Relaxed surfaces of TlKBiF6 (P21/c)

Miller indices refer to the conventional cell with roughly a = 18.8 Å, b = 5.7 Å, c = 5.7 Å, beta = 90.1°. A slab's termination, or an adsorbate's site, needn't be the most stable one. Unless it was free, the lattice is the bulk crystal's, which may come from another functional.

A (100) slab (4 Bi, 24 F, 4 K and 4 Tl atoms), relaxed in r2SCAN:
36
Lattice="5.6885 0 0 0 5.7128 0 0 0 34.3216" pbc="T T F"
Tl 0.048 2.85 8.149
F 4.408 1.422 9.773
F 1.471 1.521 9.779
F 1.482 4.193 9.765
F 4.418 4.29 9.761
Bi 2.789 2.862 11.078
Bi 5.638 5.709 11.073
F 4.366 1.37 12.394
F 1.53 1.483 12.396
F 1.517 4.236 12.371
F 4.351 4.341 12.368
K 2.879 0.012 14.118
K 0.031 2.846 14.111
F 3.185 3.337 15.158
F 0.34 5.23 15.159
F 3.835 0.92 16.545
F 0.991 1.936 16.542
Tl 0.063 0 17.161
Tl 2.906 2.856 17.161
F 4.822 3.777 17.777
F 1.979 4.792 17.779
F 5.473 0.481 19.164
F 2.629 2.374 19.163
K 0.09 2.869 20.204
K 2.938 5.703 20.21
F 4.292 4.227 21.928
F 1.44 4.339 21.926
F 1.453 1.38 21.951
F 4.307 1.485 21.954
Bi 0.18 0.006 23.243
Bi 3.02 2.853 23.249
F 4.25 4.278 24.549
F 1.499 4.377 24.542
F 1.487 1.337 24.556
F 4.24 1.434 24.56
Tl 2.921 5.706 26.172

A (100) slab (4 Bi, 24 F, 4 K and 4 Tl atoms), relaxed in r2SCAN with the first 16 atoms held:
36
Lattice="5.6885 0 0 0 5.7128 0 0 0 32.9314" pbc="T T F"
F 1.456 1.372 13.183
F 4.3 1.484 13.183
F 4.286 4.225 13.157
F 1.442 4.344 13.157
Bi 0.184 0.004 14.476
Bi 3.028 2.853 14.476
F 1.437 1.374 15.795
F 4.281 1.483 15.795
F 4.292 4.228 15.783
F 1.447 4.341 15.783
Tl 2.938 0 17.775
Tl 0.094 2.856 17.775
F 4.429 1.372 19.767
F 1.585 1.484 19.767
F 1.595 4.23 19.755
F 4.44 4.339 19.755
F 4.158 1.076 7.49
F 1.314 1.78 7.49
Tl 0.207 0.07 8.355
Tl 3.052 2.787 8.355
F 5.044 3.742 8.615
F 2.2 4.827 8.615
F 5.581 0.39 10.438
F 2.737 2.466 10.438
K 2.936 0.007 11.473
K 0.092 2.849 11.473
Bi 5.603 0.001 21.174
Bi 2.759 2.855 21.174
F 4.228 1.377 22.263
F 1.383 1.479 22.263
F 1.373 4.224 22.257
F 4.218 4.345 22.257
F 2.82 2.861 24.116
K 5.615 2.858 24.089
K 2.771 5.711 24.089
F 5.664 5.708 24.116

A (100) slab (4 Bi, 24 F, 4 K and 4 Tl atoms), relaxed in r2SCAN with the first 16 atoms held:
36
Lattice="5.6885 0 0 0 5.7128 0 0 0 32.9314" pbc="T T F"
F 1.456 1.372 13.183
F 4.3 1.484 13.183
F 4.286 4.225 13.157
F 1.442 4.344 13.157
Bi 0.184 0.004 14.476
Bi 3.028 2.853 14.476
F 1.437 1.374 15.795
F 4.281 1.483 15.795
F 4.292 4.228 15.783
F 1.447 4.341 15.783
Tl 2.938 0 17.775
Tl 0.094 2.856 17.775
F 4.429 1.372 19.767
F 1.585 1.484 19.767
F 1.595 4.23 19.755
F 4.44 4.339 19.755
F 4.151 1.076 7.479
F 1.307 1.781 7.479
Tl 0.2 0.073 8.345
Tl 3.045 2.783 8.345
F 5.032 3.749 8.583
F 2.187 4.821 8.583
F 5.574 0.391 10.426
F 2.729 2.465 10.426
K 2.935 0.009 11.481
K 0.091 2.847 11.481
Bi 5.646 0.001 21.158
Bi 2.801 2.855 21.158
F 4.293 1.383 22.284
F 1.449 1.473 22.284
F 1.44 4.231 22.279
F 4.284 4.338 22.279
K 5.684 2.857 24.144
K 2.839 5.712 24.144
F 2.881 2.859 24.28
F 0.036 5.71 24.28

A (31-1) slab (16 Bi, 96 F, 16 K and 16 Tl atoms), relaxed in r2SCAN with the first 58 atoms held:
144
Lattice="8.062 0 0 -4.0383 22.3452 0 0 0 28.7855" pbc="T T F"
F 6.072 0.348 11.901
F 2.053 0.374 11.893
F -2.15 14.969 12.083
F 1.874 14.974 12.069
F 6.007 5.668 12.439
Bi -0.125 21.569 12.545
Bi 3.901 21.572 12.549
K 1.959 2.901 12.637
K 5.974 2.91 12.65
Tl -0.051 6.568 12.7
Tl 3.98 6.568 12.7
Tl -2.071 17.741 12.7
Tl 1.96 17.741 12.7
K 1.985 10.227 12.751
K 6 10.235 12.764
Bi 0.02 13.91 12.852
Bi 4.046 13.913 12.856
F 1.952 7.469 12.962
F -1.991 20.513 13.318
F 2.047 20.508 13.332
F -2.156 12.763 13.508
F 1.887 12.789 13.5
F -0.062 1.486 13.66
F 3.976 1.514 13.656
F 0.482 4.809 13.67
F -0.064 16.02 13.708
F 3.959 16.027 13.696
F 4.68 8.174 14.052
F 3.836 5.175 14.236
F 0.075 10.151 14.549
F -0.769 7.152 14.733
F 3.429 10.518 15.115
F -0.065 13.812 15.13
F 3.973 13.841 15.126
F 3.976 21.645 15.089
F -0.064 21.651 15.077
F 2.024 2.537 15.285
F 6.067 2.563 15.278
F -2.174 17.164 15.454
F 1.864 17.158 15.467
F 1.958 7.857 15.823
Bi -0.135 1.414 15.929
Bi 3.891 1.416 15.934
K 1.926 5.099 16.035
K 5.973 5.091 16.021
Tl -0.069 8.758 16.085
Tl 3.962 8.758 16.085
K -2.063 12.416 16.135
K 1.952 12.425 16.148
Tl -2.088 19.931 16.085
Tl 1.943 19.931 16.085
Bi -0.003 16.102 16.241
Bi 4.034 16.099 16.236
F 5.966 9.659 16.347
F 2.037 0.352 16.716
F 6.061 0.357 16.703
F -2.161 14.978 16.885
F 1.858 14.953 16.892
F 0.094 6.087 8.05
F 6.035 3.357 8.279
F -1.872 20.442 8.318
F 2.15 20.444 8.33
F 3.741 6.071 8.351
F -0.11 17.419 8.437
F 3.95 17.419 8.436
F 3.972 9.687 8.5
F -2.254 12.656 8.54
F -0.063 9.617 8.581
F 1.821 12.639 8.578
F 1.976 3.635 8.796
K 1.977 7.969 9.085
Tl -0.166 4.411 9.194
K 5.961 8.018 9.168
Tl -2.1 15.275 9.229
Tl 1.923 15.272 9.236
K 6.044 0.76 9.282
Tl 4.15 4.303 9.295
Bi -0.177 19.361 9.262
Bi 3.86 19.356 9.263
K 1.997 0.867 9.357
Bi 0.022 11.572 9.502
Bi 4.048 11.605 9.493
F 6.004 5.398 9.896
F 4.152 2.387 10.142
F 2.06 18.44 10.077
F -1.983 18.466 10.091
F 1.861 10.554 10.194
F 5.902 10.61 10.196
F -0.055 21.708 10.284
F 4.009 21.738 10.288
F -0.2 2.668 10.371
F -0.085 13.96 10.401
F 3.95 13.976 10.404
F 0.736 5.63 10.842
F 4.088 7.93 11.132
F 3.487 4.819 11.378
F -0.039 19.448 11.62
F 3.976 19.454 11.609
F -0.582 8.296 11.673
F -0.049 11.632 11.733
F 3.969 11.63 11.755
F -0.058 3.696 17.03
F 3.959 3.695 17.053
F 4.492 7.03 17.113
F -0.089 18.224 17.165
F 3.958 18.218 17.177
F 0.424 10.508 17.407
F -0.177 7.396 17.654
F 3.175 9.697 17.944
F -0.039 1.35 18.381
F 3.996 1.366 18.384
F 4.111 12.658 18.415
F 3.925 15.934 18.498
F -0.073 15.964 18.501
F 6.071 4.716 18.589
F 2.05 4.773 18.592
F -0.241 12.939 18.643
F -2.188 19.232 18.708
F 1.855 19.206 18.694
F 5.969 9.928 18.89
Bi -0.137 3.721 19.292
Bi 3.889 3.754 19.283
K 1.914 14.46 19.429
Tl 1.988 0.055 19.549
Tl -0.239 11.024 19.49
K -2.133 14.566 19.504
Bi 0.05 18.311 19.523
Bi 4.075 18.316 19.522
Tl 6.01 0.052 19.557
K 6.012 7.308 19.618
Tl 4.077 10.915 19.591
K 1.933 7.357 19.701
F 1.935 11.691 19.989
F 2.09 2.688 20.208
F 6.165 2.671 20.245
F 3.974 5.709 20.204
F -0.061 5.639 20.286
F -0.017 20.253 20.349
F 3.985 20.252 20.349
F 0.17 9.256 20.434
F -2.124 11.969 20.507
F -2.277 17.228 20.455
F 1.745 17.23 20.467
F 3.817 9.24 20.736
